Relaxed surfaces of N4Fe3MnAu (R3m)

Miller indices refer to the conventional cell with roughly a = 3.1 Å, c = 38.7 Å. A slab's termination, or an adsorbate's site, needn't be the most stable one. Unless it was free, the lattice is the bulk crystal's, which may come from another functional.

A (0001) slab (2 Au, 6 Fe, 2 Mn and 8 N atoms), relaxed in RPBE with the first 10 atoms held:
18
Lattice="2.9983 0 0 0 5.2128 0 0 0 24.5739" pbc="T T F"
N 1.499 2.582 5.924
N 0 5.189 5.924
Fe 1.499 0.846 6.45
Fe 0 3.453 6.45
N 1.499 0.847 8.313
N 0 3.453 8.313
Fe 0 1.718 8.906
Fe 1.499 4.324 8.906
N 0 1.711 10.752
N 1.499 4.317 10.752
Fe 1.499 2.586 11.323
Fe 0 5.193 11.323
N 1.499 2.559 13.18
N 0 5.165 13.18
Mn 1.499 0.81 13.955
Mn 0 3.416 13.955
Au 0 1.671 16.202
Au 1.499 4.278 16.202

A (0001) slab with CO2H added as an adsorbate (6 Au, 1 C, 18 Fe, 1 H, 6 Mn, 24 N and 2 O atoms, net moment 0.1 μB), relaxed in RPBE with the first 24 atoms held:
58
Lattice="2.9983 5.2128 0 -5.9966 5.2128 0 0 0 24.5739" pbc="T T F"
Au 0 1.666 5.866
Au -4.497 4.273 5.866
Au -1.499 4.273 5.866
Au 1.499 4.273 5.866
Au -2.998 6.879 5.866
Au 0 6.879 5.866
Mn -2.998 3.415 8.116
Mn 0 3.415 8.116
Mn -4.497 6.022 8.116
Mn -1.499 6.022 8.116
Mn 1.499 6.022 8.116
Mn -2.998 8.628 8.116
N -1.499 2.558 8.892
N -2.998 5.164 8.892
N 0 5.164 8.892
N -4.497 7.771 8.892
N -1.499 7.771 8.892
N -2.998 10.377 8.892
Fe -1.499 2.586 10.749
Fe -2.998 5.192 10.749
Fe 0 5.192 10.749
Fe -4.497 7.798 10.749
Fe -1.499 7.798 10.749
Fe -2.998 10.405 10.749
N 0 1.709 11.326
N -4.498 4.315 11.312
N -1.498 4.318 11.31
N 1.498 4.317 11.309
N -2.998 6.924 11.316
N -0.002 6.92 11.31
Fe -0.017 1.734 13.192
Fe -4.488 4.32 13.16
Fe -1.507 4.326 13.161
Fe 1.494 4.321 13.154
Fe -2.985 6.915 13.164
Fe 0.001 6.926 13.162
N -4.5 6.059 13.725
N -3.002 8.664 13.732
N -2.993 3.442 13.756
N -0.004 3.47 13.771
N 1.49 6.05 13.762
N -1.491 6.055 13.786
Fe 0.009 3.389 15.615
Fe -3.014 3.458 15.615
Fe -4.529 6.066 15.577
Fe -1.531 6.068 15.639
Fe 1.556 6.097 15.602
Fe -2.975 8.644 15.591
N -1.503 2.59 16.136
N -3.027 5.195 16.08
N -4.483 7.791 16.129
N -1.494 7.787 16.143
N -3 10.378 16.155
N 0.038 5.186 16.411
H 1.831 4.786 17.936
C -0.049 5.203 17.876
O -1.089 5.47 18.439
O 1.076 4.906 18.551

A (0001) slab with CO2H added as an adsorbate (6 Au, 1 C, 18 Fe, 1 H, 6 Mn, 24 N and 2 O atoms, net moment 0.2 μB), relaxed in RPBE with the first 30 atoms held:
58
Lattice="2.9983 5.2128 0 -5.9966 5.2128 0 0 0 24.5739" pbc="T T F"
N -1.499 2.582 5.924
N -2.998 5.189 5.924
N 0 5.189 5.924
N -4.497 7.795 5.924
N -1.499 7.795 5.924
N -2.998 10.402 5.924
Fe -2.998 3.453 6.45
Fe 0 3.453 6.45
Fe -4.497 6.059 6.45
Fe -1.499 6.059 6.45
Fe 1.499 6.059 6.45
Fe -2.998 8.665 6.45
N -2.998 3.453 8.313
N 0 3.453 8.313
N -4.497 6.06 8.313
N -1.499 6.06 8.313
N 1.499 6.06 8.313
N -2.998 8.666 8.313
Fe 0 1.718 8.906
Fe -4.497 4.324 8.906
Fe -1.499 4.324 8.906
Fe 1.499 4.324 8.906
Fe -2.998 6.93 8.906
Fe 0 6.93 8.906
N 0 1.711 10.752
N -4.497 4.317 10.752
N -1.499 4.317 10.752
N 1.499 4.317 10.752
N -2.998 6.924 10.752
N 0 6.924 10.752
Fe -1.498 2.59 11.329
Fe -2.999 5.186 11.308
Fe 0 5.188 11.32
Fe -4.499 7.804 11.312
Fe -1.498 7.807 11.316
Fe -2.997 10.402 11.322
N -1.477 2.536 13.188
N -2.996 5.178 13.163
N -0.032 5.203 13.178
N -4.498 7.763 13.163
N -1.511 7.772 13.169
N -2.972 10.401 13.181
Mn -2.989 3.413 13.914
Mn 0.023 3.449 13.928
Mn -3.018 8.642 13.918
Mn -4.462 6.042 13.98
Mn -1.54 6.05 13.996
Mn 1.497 5.988 13.978
Au -0.021 1.659 16.13
Au -4.482 4.267 16.115
Au 1.506 4.246 16.236
Au -1.493 4.263 16.156
Au 0 6.882 16.168
Au -2.995 6.867 16.258
O 1.7 3.989 18.559
O -3.172 7.192 18.569
C -3.727 8.203 19.097
H -3.713 8.216 20.21
